Relaxed structures from a DFT study of an O vacancy holding one H in amorphous InGaZnO4 of low density (4.75 g/cm³)

They can include metastable forms and reference structures, such as a clean host or a free molecule. Learned potentials proposed many of the starting structures, and made any amorphous part.

A periodic cell (24 Ga, 1 H, 24 In, 95 O and 24 Zn atoms, charge +1), relaxed in r2SCAN:
168
Lattice="13.9776 0 0 0 13.9776 0 0 0 13.9776" pbc="T T T"
In 5.842 4.056 -0.001
O 2.137 1.347 0.236
O 12.79 3.052 0.231
In 0.551 4.414 0.209
O 13.197 0.345 0.264
Zn 3.956 0.53 0.343
O 13.461 10.24 0.257
O 10.524 12.606 0.26
O 2.367 5.656 0.474
O 10.673 5.372 0.556
O 10.269 9.595 0.701
Ga 10.65 7.744 0.775
Ga 8.854 5.604 0.876
O 8.776 7.427 0.877
O 7.564 11.495 1.119
In 11.685 10.99 1.15
In 5.298 7.489 1.348
Zn 10.874 3.668 1.37
Ga 12.835 1.648 1.53
In 8.393 9.494 1.488
O 0.334 7.542 1.593
O 3.38 8.324 1.569
O 6.333 9.198 1.6
In 0.852 11.85 1.641
Ga 2.071 7.012 1.66
O 4.231 11.368 1.938
O 4.65 0.625 2.049
O 5.735 3.589 2.034
Ga 6.022 11.013 2.051
O 12.916 12.42 2.192
Zn 1.827 1.24 2.258
O 0.231 4.654 2.285
O 1.994 13.342 2.445
O 2.854 2.896 2.499
O 11.325 7.285 2.451
O 11.516 2.445 2.634
O 8.653 4.893 2.598
Ga 3.246 9.906 2.591
Ga 4.622 2.317 2.822
O 1.456 10.192 2.751
O 0.066 1.677 2.856
In 13.159 6.436 3.011
Zn 3.782 13.095 3.026
O 5.552 6.41 3.121
O 11.944 10.152 3.139
Zn 6.792 4.695 3.201
Ga 1.861 4.222 3.269
O 2.372 6.115 3.277
O 8.973 9.594 3.501
O 6.293 11.063 3.896
Ga 12.529 11.755 3.864
In 13.021 3.017 4.094
Ga 4.014 6.029 4.135
In 10.911 8.642 4.062
In 9.973 5.172 4.186
O 12.093 5.006 4.345
Zn 0.458 9.538 4.324
O 3.899 9.597 4.251
O 5.076 2.08 4.555
O 13.265 7.887 4.587
O 11.095 12.616 4.586
Ga 7.671 10.147 4.662
O 0.894 3.726 4.756
O 3.552 4.409 4.846
O 3.984 13.004 4.923
O 9.953 7.016 5.019
O 13.835 11.255 5.045
O 6.687 5.041 5.135
Zn 6.328 7.018 5.122
In 4.692 11.151 5.395
Zn 5.188 3.652 5.601
O 9.331 3.757 5.578
O 7.232 8.606 5.645
Zn 10.107 11.393 5.645
Zn 4.85 0.541 5.705
O 4.466 6.918 5.655
Zn 3.434 8.439 5.714
O 8.238 11.466 5.846
O 10.471 9.522 6.047
O 12.223 2.856 6.116
Zn 2.025 4.479 6.055
O 1.518 8.752 6.093
Zn 11.794 13.366 6.15
O 6.727 0.394 6.234
O 13.579 0.037 6.279
Zn 12.411 4.828 6.343
Zn 10.212 2.379 6.429
Zn 0.538 12.389 6.424
In 13.837 7.552 6.593
In 8.983 7.991 6.575
Ga 7.288 12.716 6.792
In 7.744 4.358 6.857
O 0.286 5.524 6.879
O 3.829 9.881 7.054
O 5.805 11.687 7.114
O 10.791 0.78 7.264
O 5.88 3.481 7.451
O 8.467 6.139 7.538
O 10.857 11.995 7.476
In 12.895 1.494 7.593
Ga 2.071 9.722 7.627
O 4.433 1.286 7.658
O 1.478 11.464 7.762
O 2.547 4.337 7.88
O 13.072 8.853 7.889
O 11.57 5.419 7.963
In 11.252 9.816 8.043
In 6.747 1.424 8.054
O 8.49 2.783 8.192
Zn 3.999 3.169 8.213
Ga 9.933 13.386 8.335
O 8.13 13.493 8.26
O 10.009 8.101 8.429
Ga 0.86 4.637 8.482
Zn 4.725 11.041 8.455
Ga 9.993 6.25 8.593
O 13.929 2.975 8.781
O 13.357 0.269 9.218
O 1.603 8.864 9.182
O 2.492 13.767 9.31
Ga 4.042 0.75 9.402
H 11.028 2.755 9.358
Ga 2.122 11.984 9.489
Zn 13.853 9.721 9.558
Ga 9.438 3.284 9.705
O 12.126 10.58 9.743
In 1.073 1.31 9.816
In 12.159 4.425 9.756
O 5.828 0.823 9.93
O 0.035 5.488 9.857
O 3.65 11.124 9.896
O 3.081 2.296 9.995
O 9.881 5.062 9.988
O 10.502 13.422 10.041
In 12.465 12.591 10.139
O 0.594 11.588 10.413
Zn 2.053 8.172 10.882
O 8.844 2.396 11.188
Zn 9.576 0.455 11.391
Zn 0.973 5.52 11.525
O 2.681 6.552 11.609
O 1.163 1.006 11.797
O 11.86 4.126 11.774
In 6.346 0.746 11.962
O 0.677 9.015 11.981
O 11.342 0.951 12.184
In 2.861 2.359 12.236
O 12.642 12.36 12.194
O 1.401 3.841 12.399
In 0.301 11.054 12.43
O 8.094 13.694 12.439
O 4.347 0.733 12.506
O 4.192 3.936 12.728
Ga 11.599 2.642 12.8
Ga 8.492 3.039 12.94
Zn 11.817 5.715 12.911
Ga 3.508 5.649 12.987
O 13.783 6.044 13.049
O 6.823 2.333 13.191
O 11.651 7.624 13.248
Ga 11.79 13.525 13.286
Ga 0.928 0.207 13.396
O 7.864 4.691 13.624
In 13.648 8.142 13.626
O 1.358 12.406 13.63
O 10.032 2.706 13.835
O 5.148 6.152 13.817
Zn 8.596 12.64 13.959

A periodic cell (24 Ga, 1 H, 24 In, 95 O and 24 Zn atoms, charge +1), relaxed in HSE06:
168
Lattice="13.9776 0 0 0 13.9776 0 0 0 13.9776" pbc="T T T"
O 2.142 1.325 0.237
O 12.781 3.063 0.225
In 0.534 4.446 0.205
O 13.414 10.226 0.226
O 10.536 12.593 0.25
O 13.195 0.358 0.275
Zn 3.946 0.503 0.341
O 2.355 5.682 0.449
O 10.671 5.372 0.57
O 10.25 9.602 0.706
Ga 10.646 7.76 0.772
Ga 8.861 5.61 0.882
O 8.78 7.428 0.878
In 11.682 10.978 1.146
O 7.553 11.487 1.111
In 5.286 7.486 1.331
Zn 10.84 3.654 1.381
Ga 12.841 1.675 1.527
In 8.375 9.491 1.464
O 0.333 7.534 1.583
O 3.384 8.322 1.594
O 6.322 9.192 1.55
Ga 2.069 7.016 1.653
In 0.859 11.886 1.662
O 4.231 11.369 1.924
O 4.655 0.629 2.043
O 5.745 3.584 2.018
Ga 6.014 10.998 2.035
O 12.917 12.392 2.19
Zn 1.831 1.251 2.262
O 0.23 4.684 2.272
O 11.338 7.316 2.444
O 2.864 2.905 2.51
O 2.001 13.354 2.474
O 11.528 2.452 2.645
O 8.683 4.887 2.605
Ga 3.237 9.921 2.582
O 1.446 10.198 2.71
O 0.073 1.719 2.845
Ga 4.632 2.318 2.813
In 13.151 6.452 3.012
Zn 3.797 13.103 3.034
O 5.564 6.399 3.09
O 11.903 10.156 3.144
Zn 6.81 4.685 3.189
Ga 1.855 4.23 3.252
O 2.399 6.101 3.251
O 8.934 9.584 3.477
O 6.264 11.022 3.882
Ga 12.521 11.744 3.862
In 10.85 8.656 4.032
In 13.027 3.038 4.092
Ga 4.035 6.016 4.109
In 9.964 5.166 4.216
O 12.077 5.011 4.346
Zn 0.468 9.534 4.304
O 3.833 9.664 4.268
O 5.09 2.087 4.544
O 13.327 7.867 4.584
O 11.107 12.614 4.597
O 0.89 3.764 4.742
Ga 7.657 10.148 4.656
O 3.567 4.42 4.853
O 4.003 13.009 4.934
O 9.93 7.025 4.996
O 13.846 11.248 5.021
O 6.709 5.037 5.128
Zn 6.338 7.01 5.121
In 4.696 11.165 5.409
Zn 5.2 3.656 5.596
O 9.335 3.752 5.6
O 4.474 6.935 5.607
O 7.244 8.606 5.644
Zn 10.087 11.403 5.645
Zn 4.854 0.561 5.71
Zn 3.447 8.452 5.703
O 8.217 11.502 5.797
Zn 2.037 4.485 6.049
O 10.451 9.522 6.034
O 12.251 2.84 6.109
O 1.54 8.744 6.128
Zn 11.804 13.347 6.168
O 13.594 0 6.301
O 6.72 0.405 6.268
Zn 10.258 2.368 6.4
Zn 12.413 4.817 6.359
Zn 0.575 12.357 6.409
In 13.867 7.555 6.589
In 8.983 7.99 6.565
Ga 7.287 12.723 6.8
In 7.742 4.354 6.865
O 0.264 5.527 6.898
O 3.861 9.863 7.067
O 5.817 11.681 7.12
O 10.815 0.778 7.277
O 5.879 3.491 7.45
O 8.462 6.141 7.521
O 10.836 11.985 7.469
In 12.927 1.467 7.588
O 4.428 1.304 7.682
Ga 2.113 9.706 7.651
O 1.506 11.445 7.776
O 2.539 4.346 7.879
O 13.046 8.827 7.871
O 11.535 5.411 7.973
In 11.244 9.808 8.027
In 6.733 1.439 8.069
O 8.449 2.803 8.23
Zn 3.994 3.186 8.243
Ga 9.942 13.384 8.34
O 8.144 13.489 8.255
O 9.986 8.114 8.419
Ga 0.845 4.593 8.473
Zn 4.77 10.984 8.474
Ga 9.97 6.265 8.595
O 0.015 2.903 8.74
O 13.37 0.243 9.223
O 1.602 8.851 9.188
Ga 4.048 0.755 9.418
H 11.021 2.805 9.352
O 2.517 13.744 9.352
Zn 13.859 9.743 9.502
Ga 2.146 11.959 9.509
Ga 9.399 3.321 9.723
O 12.133 10.599 9.7
In 1.083 1.274 9.824
In 12.107 4.445 9.77
O 5.836 0.827 9.938
O 0.008 5.406 9.86
O 3.668 11.087 9.9
O 3.08 2.285 10.014
O 9.84 5.095 9.998
O 10.509 13.42 10.043
In 12.466 12.589 10.149
O 0.613 11.559 10.427
Zn 2.075 8.195 10.908
O 8.862 2.413 11.204
Zn 9.573 0.453 11.395
Zn 0.972 5.503 11.519
O 2.683 6.532 11.582
O 1.16 1.02 11.805
O 11.814 4.13 11.777
In 6.34 0.747 11.968
O 0.745 9.02 12.057
O 11.326 0.952 12.214
In 2.857 2.358 12.247
O 12.673 12.385 12.191
O 1.414 3.844 12.433
In 0.305 11.046 12.444
O 8.077 13.695 12.439
O 4.354 0.734 12.508
O 4.19 3.93 12.735
Ga 11.577 2.648 12.809
Ga 8.482 3.049 12.945
Zn 11.8 5.72 12.921
Ga 3.5 5.642 12.971
O 13.767 6.048 13.032
O 6.813 2.35 13.166
O 11.651 7.633 13.254
Ga 11.801 13.524 13.294
Ga 0.919 0.208 13.395
O 7.858 4.694 13.644
In 13.644 8.142 13.629
O 1.337 12.406 13.649
O 10.012 2.706 13.845
O 5.136 6.152 13.808
In 5.838 4.062 13.969
Zn 8.6 12.637 13.957

A periodic cell (24 Ga, 24 In, 96 O and 24 Zn atoms), relaxed in r2SCAN:
168
Lattice="13.9776 0 0 0 13.9776 0 0 0 13.9776" pbc="T T T"
Zn 8.614 12.637 0.004
O 12.802 3.047 0.23
In 0.564 4.406 0.22
O 13.226 0.339 0.294
O 2.148 1.336 0.252
O 13.471 10.224 0.301
O 10.536 12.615 0.306
Zn 3.962 0.524 0.361
O 2.377 5.653 0.486
O 10.69 5.362 0.59
O 10.271 9.596 0.697
Ga 10.661 7.746 0.794
Ga 8.872 5.592 0.906
O 8.79 7.416 0.881
O 7.554 11.484 1.112
In 11.689 10.983 1.181
In 5.269 7.481 1.348
Zn 10.891 3.649 1.383
Ga 12.859 1.659 1.545
In 8.389 9.479 1.478
O 0.323 7.523 1.626
O 3.353 8.322 1.57
O 6.323 9.184 1.561
Ga 2.058 6.996 1.68
In 0.85 11.841 1.682
O 5.743 3.58 2.033
Ga 6.01 10.989 2.043
O 4.214 11.342 1.951
O 4.663 0.618 2.063
O 12.918 12.408 2.239
Zn 1.826 1.234 2.275
O 0.243 4.655 2.284
O 2.856 2.889 2.507
O 11.336 7.29 2.463
O 2.001 13.338 2.465
O 11.527 2.424 2.647
O 8.649 4.882 2.622
Ga 3.22 9.887 2.619
Ga 4.624 2.314 2.829
O 1.438 10.192 2.829
O 0.069 1.672 2.892
Zn 3.791 13.082 3.033
O 5.534 6.411 3.122
In 13.147 6.409 3.051
Zn 6.782 4.701 3.211
O 11.948 10.128 3.158
Ga 1.851 4.208 3.283
O 2.366 6.109 3.295
O 8.972 9.574 3.481
O 6.292 11.043 3.881
Ga 12.525 11.716 3.904
In 10.906 8.623 4.088
In 13 2.962 4.183
In 9.961 5.141 4.236
Ga 4.007 6.025 4.153
O 3.906 9.54 4.257
O 12.082 4.976 4.365
Zn 0.432 9.523 4.423
O 5.076 2.07 4.563
O 13.221 7.854 4.641
Ga 7.698 10.165 4.646
O 11.059 12.587 4.564
O 0.888 3.711 4.763
O 3.541 4.399 4.843
O 4.014 12.974 4.922
O 9.883 7.012 5.003
O 6.652 5.051 5.138
Zn 6.312 7.038 5.121
O 13.8 11.257 5.125
In 4.691 11.109 5.386
Zn 5.164 3.644 5.615
O 7.208 8.634 5.635
Zn 4.862 0.52 5.704
O 9.331 3.796 5.676
O 4.452 6.925 5.667
Zn 3.374 8.418 5.739
Zn 10.171 11.398 5.768
O 8.272 11.481 5.812
Zn 11.721 13.707 5.856
Zn 2.015 4.462 6.07
O 1.452 8.692 6.125
O 10.48 9.488 6.054
O 6.73 0.344 6.23
O 12.179 2.829 6.167
O 13.463 0.132 6.413
Zn 12.368 4.771 6.408
In 8.956 8.017 6.569
Zn 0.336 12.441 6.562
Zn 10.167 2.476 6.728
In 13.747 7.471 6.669
Ga 7.286 12.668 6.797
In 7.698 4.38 6.876
O 0.284 5.454 6.907
O 3.74 9.897 7.041
O 5.822 11.598 7.104
O 10.653 0.663 7.196
O 5.863 3.466 7.452
O 8.417 6.171 7.545
Ga 1.981 9.717 7.625
O 10.777 11.842 7.602
O 4.464 1.244 7.669
O 1.377 11.452 7.806
In 12.657 1.523 7.867
O 2.621 4.373 7.878
O 11.636 5.713 7.925
O 13.056 8.865 7.915
In 6.757 1.376 8.048
In 11.213 9.786 8.13
O 8.45 2.753 8.176
Zn 4.004 3.134 8.238
Ga 9.905 13.298 8.341
O 8.091 13.425 8.291
Zn 4.704 11 8.438
Ga 0.91 4.524 8.485
O 9.897 8.151 8.477
Ga 9.965 6.293 8.568
O 0.197 2.815 8.704
O 11.207 2.806 8.957
O 1.583 8.847 9.202
O 13.369 0.171 9.299
O 2.546 13.703 9.323
Ga 4.084 0.705 9.415
Ga 2.114 11.933 9.511
Ga 9.505 3.234 9.638
Zn 13.843 9.701 9.601
In 12.115 4.54 9.726
In 1.115 1.225 9.791
O 0.061 5.401 9.842
O 5.866 0.777 9.943
O 9.889 5.048 9.918
O 12.118 10.511 9.858
O 3.646 11.063 9.891
O 3.151 2.255 10.008
O 10.489 13.405 10.048
In 12.433 12.535 10.191
O 0.608 11.551 10.469
Zn 2.052 8.153 10.897
O 8.926 2.403 11.167
Zn 9.605 0.463 11.393
Zn 0.971 5.484 11.521
O 2.682 6.522 11.605
O 1.218 0.969 11.795
O 11.843 4.152 11.769
In 6.371 0.727 11.974
O 0.712 8.993 12.039
O 11.367 0.942 12.212
In 2.884 2.337 12.227
O 12.636 12.331 12.252
O 1.437 3.83 12.423
O 4.377 0.714 12.53
In 0.307 11.033 12.474
O 8.123 13.696 12.462
O 4.208 3.917 12.74
Ga 11.61 2.654 12.781
Ga 8.526 3.061 12.904
Zn 11.824 5.703 12.936
Ga 3.504 5.623 12.99
O 6.854 2.356 13.141
O 13.796 6.031 13.052
O 11.662 7.614 13.268
Ga 11.807 13.528 13.326
Ga 0.949 0.192 13.403
O 7.888 4.698 13.63
In 13.658 8.122 13.659
O 1.367 12.39 13.668
O 10.046 2.715 13.828
O 5.148 6.144 13.812
In 5.868 4.054 13.973

A periodic cell (24 Ga, 24 In, 96 O and 24 Zn atoms), relaxed in HSE06:
168
Lattice="13.9776 0 0 0 13.9776 0 0 0 13.9776" pbc="T T T"
Zn 8.616 12.632 0.004
O 12.794 3.059 0.221
In 0.548 4.439 0.209
O 13.224 0.355 0.307
O 2.15 1.318 0.258
O 13.422 10.207 0.266
O 10.546 12.599 0.298
Zn 3.951 0.502 0.36
O 2.365 5.679 0.458
O 10.688 5.362 0.597
O 10.252 9.599 0.697
Ga 10.656 7.756 0.787
Ga 8.877 5.595 0.907
O 8.792 7.414 0.881
O 7.545 11.473 1.105
In 11.685 10.967 1.174
In 5.261 7.476 1.333
Zn 10.854 3.635 1.388
Ga 12.863 1.69 1.544
O 6.314 9.177 1.517
In 8.373 9.473 1.457
O 0.322 7.516 1.609
O 3.361 8.319 1.593
Ga 2.056 6.999 1.672
In 0.857 11.879 1.706
O 4.218 11.344 1.938
O 5.752 3.575 2.013
Ga 6.006 10.974 2.03
O 4.668 0.623 2.057
O 12.917 12.379 2.235
Zn 1.826 1.246 2.284
O 0.244 4.687 2.265
O 2.865 2.898 2.522
O 11.348 7.319 2.453
O 2.007 13.351 2.498
O 8.68 4.871 2.626
Ga 3.215 9.901 2.606
O 11.535 2.433 2.655
Ga 4.634 2.317 2.821
O 1.431 10.2 2.787
O 0.071 1.714 2.888
In 13.139 6.425 3.047
Zn 3.807 13.091 3.038
O 5.545 6.398 3.092
Zn 6.801 4.688 3.197
O 11.899 10.135 3.16
Ga 1.84 4.218 3.263
O 2.392 6.094 3.267
O 8.934 9.556 3.458
O 6.268 11.002 3.87
Ga 12.514 11.704 3.901
Ga 4.026 6.01 4.127
In 10.849 8.631 4.06
In 12.997 2.981 4.187
In 9.953 5.129 4.264
O 3.845 9.608 4.272
O 12.067 4.982 4.361
Zn 0.453 9.524 4.407
O 5.092 2.079 4.551
O 13.282 7.839 4.633
Ga 7.686 10.16 4.642
O 11.075 12.585 4.587
O 0.878 3.752 4.747
O 3.556 4.409 4.854
O 4.033 12.981 4.93
O 9.868 7.011 4.984
O 6.675 5.046 5.129
Zn 6.325 7.028 5.121
O 13.814 11.256 5.098
In 4.696 11.126 5.396
Zn 5.178 3.648 5.611
O 4.46 6.94 5.621
O 7.226 8.628 5.636
Zn 4.869 0.539 5.705
O 9.337 3.796 5.705
Zn 3.392 8.432 5.73
Zn 10.152 11.397 5.771
O 8.256 11.509 5.765
Zn 11.729 13.717 5.869
O 10.464 9.478 6.038
Zn 2.023 4.465 6.061
O 1.476 8.7 6.149
O 12.197 2.822 6.168
O 6.726 0.352 6.258
O 13.473 0.106 6.441
Zn 12.368 4.773 6.418
Zn 0.372 12.42 6.542
In 8.963 8.007 6.563
In 13.784 7.487 6.654
Zn 10.191 2.487 6.774
Ga 7.29 12.673 6.798
In 7.696 4.378 6.883
O 0.265 5.466 6.923
O 3.775 9.881 7.056
O 5.836 11.593 7.104
O 10.674 0.655 7.224
O 5.867 3.478 7.454
O 8.407 6.171 7.538
Ga 2.025 9.711 7.644
O 10.735 11.811 7.609
O 4.466 1.263 7.691
O 1.405 11.441 7.818
In 12.677 1.509 7.873
O 2.605 4.369 7.876
O 11.595 5.692 7.94
O 13.03 8.835 7.904
In 6.749 1.382 8.061
In 11.204 9.774 8.125
O 8.43 2.756 8.193
Zn 4.005 3.154 8.268
O 8.099 13.421 8.286
Ga 9.908 13.284 8.353
Ga 0.892 4.492 8.474
O 9.881 8.154 8.47
Zn 4.75 10.949 8.455
Ga 9.939 6.297 8.579
O 0.24 2.759 8.67
O 11.194 2.824 8.938
O 1.589 8.842 9.206
O 13.36 0.171 9.328
Ga 4.087 0.716 9.428
O 2.562 13.693 9.358
Ga 2.138 11.918 9.531
Ga 9.491 3.238 9.643
Zn 13.851 9.72 9.554
In 12.075 4.553 9.734
In 1.12 1.198 9.804
O 0.039 5.329 9.845
O 12.13 10.529 9.824
O 9.855 5.053 9.927
O 3.67 11.047 9.896
O 5.87 0.779 9.95
O 3.152 2.25 10.028
O 10.487 13.387 10.06
In 12.43 12.535 10.207
O 0.631 11.531 10.485
Zn 2.074 8.176 10.919
O 8.938 2.408 11.173
Zn 9.6 0.453 11.403
Zn 0.974 5.468 11.511
O 2.687 6.507 11.579
O 1.219 0.982 11.806
O 11.807 4.149 11.764
In 6.364 0.729 11.978
O 0.772 9 12.103
O 11.349 0.941 12.243
In 2.883 2.338 12.236
O 12.668 12.356 12.253
O 1.447 3.831 12.45
O 4.383 0.718 12.534
In 0.313 11.028 12.487
O 8.102 13.694 12.465
O 4.206 3.915 12.745
Ga 11.591 2.659 12.788
Ga 8.516 3.072 12.896
Zn 11.809 5.703 12.938
Ga 3.5 5.621 12.974
O 13.781 6.035 13.029
O 6.845 2.376 13.11
O 11.661 7.617 13.268
Ga 11.817 13.526 13.339
Ga 0.939 0.196 13.406
O 7.882 4.7 13.641
In 13.652 8.122 13.655
O 1.345 12.393 13.69
O 10.026 2.72 13.829
O 5.14 6.146 13.804
In 5.864 4.06 13.963

A periodic cell (24 Ga, 1 H, 24 In, 95 O and 24 Zn atoms, charge -1), relaxed in r2SCAN:
168
Lattice="13.9776 0 0 0 13.9776 0 0 0 13.9776" pbc="T T T"
O 9.86 2.706 0.002
In 5.82 4.037 0.025
In 0.495 4.455 0.21
O 13.225 0.358 0.312
O 2.125 1.355 0.279
O 12.766 3.063 0.259
O 13.404 10.201 0.259
O 10.52 12.588 0.299
Zn 3.943 0.544 0.407
O 2.327 5.678 0.433
O 10.637 5.361 0.548
Ga 10.614 7.725 0.743
O 10.229 9.584 0.656
Ga 8.828 5.604 0.892
O 8.733 7.426 0.914
O 7.524 11.526 1.122
In 11.661 10.964 1.162
In 5.306 7.495 1.407
Zn 10.678 3.682 1.523
In 8.38 9.52 1.499
Ga 12.834 1.694 1.554
O 0.325 7.512 1.608
O 3.373 8.314 1.587
O 6.316 9.223 1.597
Ga 2.063 6.998 1.677
In 0.849 11.849 1.75
O 4.189 11.356 1.975
O 4.66 0.612 2.106
O 5.763 3.557 2.061
Ga 5.991 11.029 2.072
O 12.9 12.407 2.22
Zn 1.811 1.249 2.299
O 0.256 4.675 2.279
O 11.347 7.323 2.391
O 2.875 2.884 2.533
O 1.99 13.356 2.526
O 8.719 4.786 2.591
Ga 3.21 9.885 2.633
O 11.496 2.435 2.666
O 1.419 10.155 2.823
O 0.058 1.715 2.889
Ga 4.635 2.308 2.882
In 13.12 6.422 3.029
O 5.603 6.373 3.128
O 11.906 10.144 3.119
Zn 3.781 13.091 3.089
Zn 6.846 4.657 3.239
Ga 1.859 4.213 3.274
O 2.434 6.082 3.26
O 8.951 9.698 3.494
O 6.242 11.074 3.917
Ga 12.496 11.721 3.885
In 10.886 8.625 4.029
In 12.993 3.023 4.149
Ga 4.065 5.992 4.151
O 12.066 4.988 4.303
In 9.957 5.171 4.288
O 3.87 9.545 4.282
Zn 0.406 9.459 4.445
O 5.123 2.059 4.603
O 13.126 7.859 4.618
O 11.025 12.568 4.556
Ga 7.63 10.16 4.67
O 0.896 3.747 4.76
O 9.652 7.097 4.781
O 3.6 4.379 4.858
O 3.997 12.979 4.98
O 13.794 11.216 5.066
O 6.711 5.03 5.167
Zn 6.366 7.005 5.163
In 4.639 11.096 5.443
O 9.329 3.746 5.633
O 4.482 6.939 5.639
Zn 5.232 3.641 5.657
Zn 3.311 8.366 5.725
O 7.191 8.642 5.666
Zn 10.073 11.352 5.657
Zn 4.857 0.526 5.767
O 8.204 11.434 5.898
O 10.509 9.493 6.007
Zn 2.048 4.495 6.065
O 1.385 8.592 6.101
Zn 11.688 13.407 6.081
O 12.161 2.862 6.168
O 13.501 13.976 6.163
O 6.724 0.323 6.306
Zn 12.408 4.749 6.455
In 8.997 8.036 6.54
Zn 0.423 12.363 6.49
Zn 10.127 2.387 6.64
In 13.474 7.426 6.7
O 0.298 5.46 6.925
Ga 7.248 12.645 6.89
In 7.791 4.397 6.953
O 3.671 9.842 7.054
O 5.76 11.592 7.179
O 10.787 0.718 7.28
O 11.632 6.257 7.283
O 5.955 3.461 7.495
O 8.553 6.205 7.458
O 10.817 11.952 7.492
In 12.955 1.446 7.561
Ga 1.871 9.633 7.587
O 4.459 1.3 7.662
O 13.138 9.087 7.8
O 1.396 11.415 7.794
O 2.716 4.482 7.86
In 6.834 1.436 8.08
In 11.233 9.858 8.076
O 0.559 2.638 8.205
O 8.606 2.754 8.182
Zn 3.996 3.16 8.225
O 8.136 13.436 8.323
Ga 0.952 4.468 8.42
Ga 9.946 13.359 8.377
Ga 10.177 6.363 8.469
O 9.93 8.242 8.459
Zn 4.635 10.891 8.473
O 13.428 0.082 9.095
H 11.126 2.646 9.208
O 1.533 8.835 9.217
O 2.579 13.68 9.283
Ga 4.094 0.723 9.391
Ga 2.123 11.916 9.501
Zn 13.825 9.775 9.575
Ga 9.774 3.352 9.671
O 9.878 5.15 9.746
In 1.116 1.188 9.781
O 12.086 10.576 9.838
O 5.88 0.765 9.928
O 0.229 5.085 9.948
O 3.189 2.255 10.037
O 3.603 10.98 9.952
O 10.511 13.442 10.087
In 12.466 12.586 10.185
O 0.61 11.556 10.472
In 13.468 3.267 10.914
Zn 2.121 8.286 10.915
O 9.001 2.516 11.175
Zn 9.575 0.534 11.393
Zn 1.111 5.668 11.525
O 2.788 6.644 11.642
O 1.373 0.779 11.794
O 11.709 4.073 11.839
In 6.339 0.723 11.969
O 0.775 9.018 12.102
In 2.862 2.32 12.225
O 12.695 12.414 12.246
O 11.255 0.961 12.345
O 1.252 3.77 12.358
In 0.319 11.049 12.494
O 8.101 13.717 12.454
O 4.375 0.725 12.582
O 4.114 3.945 12.796
Zn 11.758 5.72 12.815
Ga 8.467 3.124 12.868
Ga 11.412 2.669 12.967
Ga 3.553 5.705 13.028
O 13.778 6.051 12.976
O 6.796 2.405 13.066
O 11.629 7.605 13.22
Ga 0.954 0.166 13.44
Ga 11.803 13.527 13.361
O 7.814 4.74 13.621
In 13.625 8.123 13.648
O 1.366 12.363 13.742
O 5.168 6.155 13.87
Zn 8.598 12.663 13.975
